Relaxed structures: P2/c ZnWO4(010) on Pmc21 ScAlN2(010) [wurtzite (10-10)]

3 cells of ZnWO4(010) on 4 of ScAlN2(010), with [10-1] along [100]; the film is strained by +0.3% and −4.8% in the plane and +3.1% along its normal. The learned potential PET-MAD placed the film on the substrate, for up to three pairs of terminations. DFT then relaxed up to 6 Å on each side of the interface, with the rest of the substrate held and the rest of the film rigid, and the same atoms of each slab alone.

The interface (32 Al, 64 N, 96 O, 32 Sc, 24 W and 24 Zn atoms), relaxed in r2SCAN+rVV10:
272
Lattice="-6.6435 0 0 -3.3217 -9.8678 0 0 0 60.48" pbc="T T F"
N -6.65 -7.006 7.51
N -3.328 -7.006 7.51
Sc -6.649 -4.965 7.485
Sc -3.327 -4.965 7.485
N -6.65 -2.072 7.51
N -3.328 -2.072 7.51
Sc -6.649 -0.031 7.485
Sc -3.327 -0.031 7.485
Al -8.311 -7.435 8.347
Al -4.989 -7.435 8.347
Al -4.989 -2.501 8.347
Al -1.668 -2.501 8.347
N -8.311 -9.357 8.492
N -4.989 -9.357 8.492
N -4.989 -4.423 8.492
N -1.667 -4.423 8.492
N -8.31 -6.898 10.161
N -4.988 -6.898 10.161
N -4.988 -1.964 10.161
N -1.666 -1.964 10.161
Al -8.309 -5.023 10.281
Al -4.988 -5.023 10.281
Al -4.988 -0.09 10.281
Al -1.666 -0.09 10.281
N -6.648 -9.559 11.186
N -3.326 -9.559 11.186
Sc -6.647 -7.395 11.233
Sc -3.325 -7.395 11.233
N -6.648 -4.625 11.186
N -3.326 -4.625 11.186
Sc -6.647 -2.461 11.233
Sc -3.325 -2.461 11.233
Sc -6.644 -9.865 13.303
Sc -3.322 -9.865 13.303
Sc -6.644 -4.931 13.303
Sc -3.322 -4.931 13.303
N -6.644 -7.093 13.351
N -3.322 -7.093 13.351
N -6.644 -2.159 13.351
N -3.322 -2.159 13.351
Al -8.304 -7.493 14.278
Al -4.983 -7.493 14.278
Al -4.983 -2.559 14.278
Al -1.661 -2.559 14.278
N -8.304 -9.371 14.397
N -4.983 -9.371 14.397
N -4.983 -4.437 14.397
N -1.661 -4.437 14.397
N -8.304 -6.904 16.049
N -4.983 -6.904 16.049
N -4.983 -1.97 16.049
N -1.661 -1.97 16.049
Al -8.304 -5.026 16.168
Al -4.983 -5.026 16.168
Al -4.983 -0.092 16.168
Al -1.661 -0.092 16.168
N -6.644 -9.56 17.095
N -3.322 -9.56 17.095
Sc -6.644 -7.398 17.143
Sc -3.322 -7.398 17.143
N -6.644 -4.626 17.095
N -3.322 -4.626 17.095
Sc -6.644 -2.464 17.143
Sc -3.322 -2.464 17.143
Sc -6.644 -9.865 19.218
Sc -3.322 -9.865 19.218
Sc -6.644 -4.931 19.218
Sc -3.322 -4.931 19.218
N -6.644 -7.093 19.266
N -3.322 -7.093 19.266
N -6.644 -2.159 19.266
N -3.322 -2.159 19.266
Al -8.304 -7.493 20.193
Al -4.983 -7.493 20.193
Al -4.983 -2.559 20.193
Al -1.661 -2.559 20.193
N -8.304 -9.371 20.312
N -4.983 -9.371 20.312
N -4.983 -4.437 20.312
N -1.661 -4.437 20.312
N -8.304 -6.904 21.965
N -4.983 -6.904 21.965
N -4.983 -1.97 21.965
N -1.661 -1.97 21.965
Al -8.304 -5.026 22.083
Al -4.983 -5.026 22.083
Al -4.983 -0.092 22.083
Al -1.661 -0.092 22.083
N -6.644 -9.56 23.011
N -3.322 -9.56 23.011
N -6.644 -4.626 23.011
N -3.322 -4.626 23.011
Sc -6.644 -7.398 23.058
Sc -3.322 -7.398 23.058
Sc -6.644 -2.464 23.058
Sc -3.322 -2.464 23.058
Sc -6.644 -9.843 25.139
Sc -6.639 -4.935 25.137
Sc -3.306 -4.935 25.119
Sc -6.629 -0.014 25.095
N -6.645 -7.079 25.21
N -3.312 -7.057 25.19
N -6.635 -2.19 25.153
N -3.304 -2.155 25.167
N -4.941 -9.33 26.143
Al -4.964 -7.454 26.12
Al -4.97 -2.596 26.059
Al -1.646 -2.601 26.086
N -8.334 -9.314 26.183
Al -8.317 -7.441 26.157
N -4.959 -4.474 26.203
N -1.663 -4.485 26.24
N -1.589 -1.957 27.822
N -4.998 -1.932 27.779
Al -5.023 -0.066 27.923
Al -1.599 -0.088 27.876
N -8.327 -6.932 28.039
N -4.966 -6.93 27.963
Al -4.991 -4.981 28.017
Al -8.262 -4.976 28.068
N -6.606 -9.65 28.652
N -6.602 -4.517 28.802
N -3.335 -9.528 28.92
N -3.332 -4.336 28.861
Sc -6.6 -2.53 28.913
Sc -3.339 -2.13 28.871
Sc -6.632 -7.688 29.032
Sc -3.382 -7.381 29.094
O -4.539 -1.546 30.717
Zn -0.494 -0.207 30.741
Zn -3.441 -4.276 30.775
O -0.796 -2.26 30.895
O -7.61 -8.595 31.042
O -3.962 -6.13 30.967
O -4.938 -8.441 31.065
O -8.016 -5.045 31.173
Zn -7.928 -6.818 31.811
W -4.366 -0.312 31.987
W -7.581 -3.574 32.143
W -4.568 -7.204 32.295
O -2.842 -3.385 32.492
O -6.172 -0.114 32.52
O -2.682 -0.681 32.562
O -6.27 -6.672 32.734
O -5.924 -4.031 32.696
O -2.746 -7.38 32.826
O -0.993 -2.373 33.747
O -4.607 -1.74 33.672
O -7.639 -8.959 33.856
O -4.601 -8.454 33.867
O -4.352 -5.722 33.853
O -7.872 -5.031 33.872
W -2.858 -2.088 34.175
W -9.393 -8.713 34.363
W -6.111 -5.337 34.395
Zn -6.101 -2.089 35.009
Zn -2.79 -5.384 35.065
Zn -6.119 -8.703 35.16
O -3.136 -3.439 35.311
O -2.512 -0.784 35.356
O -2.511 -7.354 35.487
O -6.429 -6.736 35.467
O -5.782 -3.968 35.495
O -6.443 -0.222 35.451
O -7.472 -8.967 36.875
O -4.779 -8.4 36.879
O -4.15 -5.678 36.875
O -8.1 -5.111 36.879
O -0.828 -2.388 36.875
O -4.779 -1.822 36.879
Zn -7.788 -7.04 37.232
Zn -4.466 -3.75 37.232
Zn -1.144 -0.461 37.232
W -4.466 -7.037 37.998
W -7.787 -3.748 37.998
W -4.466 -0.459 37.998
O -2.683 -7.363 38.496
O -6.25 -6.718 38.497
O -6.005 -4.074 38.496
O -2.929 -3.429 38.497
O -2.683 -0.785 38.496
O -6.25 -0.139 38.497
O -7.665 -9.009 39.678
O -4.588 -8.364 39.678
O -4.343 -5.72 39.678
O -7.91 -5.075 39.678
O -1.021 -2.431 39.678
O -4.588 -1.786 39.678
W -9.448 -8.686 40.176
W -6.127 -5.397 40.176
W -2.805 -2.107 40.176
Zn -6.126 -8.685 40.942
Zn -2.804 -5.396 40.942
Zn -6.126 -2.106 40.942
O -2.485 -7.323 41.294
O -6.44 -6.757 41.298
O -5.807 -4.033 41.294
O -3.118 -3.468 41.298
O -2.485 -0.744 41.294
O -6.44 -0.178 41.298
O -7.472 -8.967 42.739
O -4.779 -8.4 42.743
O -4.15 -5.678 42.739
O -8.1 -5.111 42.743
O -0.828 -2.388 42.739
O -4.779 -1.822 42.743
Zn -7.788 -7.04 43.096
Zn -4.466 -3.75 43.096
Zn -1.144 -0.461 43.096
W -4.466 -7.037 43.861
W -7.787 -3.748 43.861
W -4.466 -0.459 43.861
O -2.683 -7.363 44.359
O -6.25 -6.718 44.36
O -6.005 -4.074 44.359
O -2.929 -3.429 44.36
O -2.683 -0.785 44.359
O -6.25 -0.139 44.36
O -7.665 -9.009 45.541
O -4.588 -8.364 45.542
O -4.343 -5.72 45.541
O -7.91 -5.075 45.542
O -1.021 -2.431 45.541
O -4.588 -1.786 45.542
W -9.448 -8.686 46.04
W -6.127 -5.397 46.04
W -2.805 -2.107 46.04
Zn -6.126 -8.685 46.805
Zn -2.804 -5.396 46.805
Zn -6.126 -2.106 46.805
O -2.485 -7.323 47.158
O -6.44 -6.757 47.162
O -5.807 -4.033 47.158
O -3.118 -3.468 47.162
O -2.485 -0.744 47.158
O -6.44 -0.178 47.162
O -7.468 -8.963 48.59
O -4.779 -8.401 48.594
O -4.146 -5.674 48.59
O -8.101 -5.112 48.594
O -0.825 -2.385 48.59
O -4.779 -1.823 48.594
Zn -7.784 -7.038 48.98
Zn -4.463 -3.748 48.98
Zn -1.141 -0.459 48.98
W -4.461 -7.037 49.699
W -7.783 -3.748 49.699
W -4.461 -0.459 49.699
O -2.691 -7.342 50.226
O -6.235 -6.737 50.228
O -6.013 -4.052 50.226
O -2.913 -3.448 50.228
O -2.691 -0.763 50.226
O -6.235 -0.158 50.228
O -7.68 -8.965 51.379
O -4.566 -8.405 51.382
O -4.358 -5.676 51.379
O -7.888 -5.116 51.382
O -1.037 -2.386 51.379
O -4.566 -1.827 51.382
W -9.445 -8.689 51.956
W -6.124 -5.4 51.956
W -2.802 -2.111 51.956
Zn -6.123 -8.688 52.481
Zn -2.801 -5.399 52.481
Zn -6.123 -2.11 52.481
O -2.621 -7.278 53.028
O -6.302 -6.808 53.031
O -5.943 -3.988 53.028
O -2.981 -3.519 53.031
O -2.621 -0.699 53.028
O -6.302 -0.23 53.031

The strained slab of P2/c ZnWO4(010) alone (96 O, 24 W and 24 Zn atoms), relaxed in r2SCAN+rVV10:
144
Lattice="-6.6435 0 0 -3.3217 -9.8678 0 0 0 35.84" pbc="T T F"
O -7.588 -8.907 6.91
O -4.643 -8.428 6.911
O -4.266 -5.618 6.91
O -7.965 -5.139 6.911
O -0.944 -2.329 6.91
O -4.643 -1.849 6.911
Zn -7.776 -7.023 7.453
Zn -4.454 -3.734 7.453
Zn -1.132 -0.445 7.453
W -4.454 -7.023 7.989
W -7.776 -3.733 7.989
W -4.454 -0.444 7.989
O -2.687 -7.306 8.56
O -6.221 -6.74 8.561
O -6.009 -4.017 8.56
O -2.899 -3.45 8.561
O -2.687 -0.727 8.561
O -6.221 -0.161 8.561
O -7.663 -8.975 9.708
O -4.566 -8.36 9.709
O -4.341 -5.685 9.708
O -7.888 -5.071 9.709
O -1.019 -2.396 9.709
O -4.566 -1.781 9.709
W -9.436 -8.667 10.235
W -6.114 -5.378 10.235
W -2.793 -2.089 10.235
Zn -6.115 -8.667 10.961
Zn -2.793 -5.378 10.961
Zn -6.115 -2.089 10.961
O -2.479 -7.304 11.345
O -6.428 -6.741 11.345
O -5.801 -4.015 11.345
O -3.106 -3.452 11.345
O -2.479 -0.726 11.344
O -6.428 -0.162 11.345
O -7.46 -8.951 12.776
O -4.767 -8.384 12.78
O -4.138 -5.661 12.776
O -8.089 -5.095 12.78
O -0.817 -2.372 12.776
O -4.767 -1.806 12.78
Zn -7.776 -7.023 13.133
Zn -4.454 -3.734 13.133
Zn -1.133 -0.445 13.133
W -4.454 -7.021 13.899
W -7.776 -3.732 13.899
W -4.454 -0.443 13.899
O -2.672 -7.347 14.397
O -6.239 -6.702 14.398
O -5.994 -4.058 14.397
O -2.917 -3.413 14.398
O -2.672 -0.768 14.397
O -6.239 -0.123 14.398
O -7.653 -8.993 15.579
O -4.577 -8.348 15.579
O -4.331 -5.704 15.579
O -7.898 -5.059 15.579
O -1.01 -2.415 15.579
O -4.577 -1.77 15.579
W -9.437 -8.67 16.077
W -6.115 -5.38 16.077
W -2.793 -2.091 16.077
Zn -6.115 -8.669 16.843
Zn -2.793 -5.379 16.843
Zn -6.115 -2.09 16.843
O -2.473 -7.306 17.195
O -6.428 -6.741 17.199
O -5.795 -4.017 17.195
O -3.107 -3.452 17.199
O -2.473 -0.728 17.195
O -6.428 -0.162 17.199
O -7.46 -8.951 18.64
O -4.767 -8.384 18.644
O -4.138 -5.661 18.64
O -8.089 -5.095 18.644
O -0.817 -2.372 18.64
O -4.767 -1.806 18.644
Zn -7.776 -7.023 18.997
Zn -4.454 -3.734 18.997
Zn -1.133 -0.445 18.997
W -4.454 -7.021 19.763
W -7.776 -3.732 19.763
W -4.454 -0.443 19.763
O -2.672 -7.347 20.261
O -6.239 -6.702 20.262
O -5.994 -4.058 20.261
O -2.917 -3.413 20.262
O -2.672 -0.768 20.261
O -6.239 -0.123 20.262
O -7.653 -8.993 21.442
O -4.577 -8.348 21.443
O -4.331 -5.704 21.442
O -7.898 -5.059 21.443
O -1.01 -2.415 21.442
O -4.577 -1.77 21.443
W -9.437 -8.67 21.941
W -6.115 -5.38 21.941
W -2.793 -2.091 21.941
Zn -6.115 -8.669 22.706
Zn -2.793 -5.379 22.706
Zn -6.115 -2.09 22.706
O -2.473 -7.306 23.059
O -6.428 -6.741 23.063
O -5.795 -4.017 23.059
O -3.107 -3.452 23.063
O -2.473 -0.728 23.059
O -6.428 -0.162 23.063
O -7.456 -8.947 24.491
O -4.768 -8.385 24.495
O -4.135 -5.658 24.491
O -8.09 -5.096 24.495
O -0.813 -2.369 24.491
O -4.768 -1.806 24.495
Zn -7.773 -7.021 24.881
Zn -4.451 -3.732 24.881
Zn -1.129 -0.443 24.881
W -4.449 -7.021 25.601
W -7.771 -3.732 25.601
W -4.449 -0.442 25.601
O -2.679 -7.325 26.127
O -6.223 -6.721 26.13
O -6.001 -4.036 26.127
O -2.901 -3.431 26.13
O -2.679 -0.747 26.127
O -6.223 -0.142 26.13
O -7.668 -8.949 27.28
O -4.554 -8.389 27.283
O -4.347 -5.659 27.28
O -7.876 -5.1 27.283
O -1.025 -2.37 27.28
O -4.554 -1.811 27.283
W -9.434 -8.673 27.857
W -6.112 -5.384 27.857
W -2.79 -2.094 27.857
Zn -6.112 -8.672 28.382
Zn -2.79 -5.383 28.382
Zn -6.112 -2.094 28.382
O -2.609 -7.261 28.929
O -6.291 -6.792 28.932
O -5.931 -3.972 28.929
O -2.969 -3.503 28.932
O -2.61 -0.683 28.929
O -6.291 -0.213 28.932
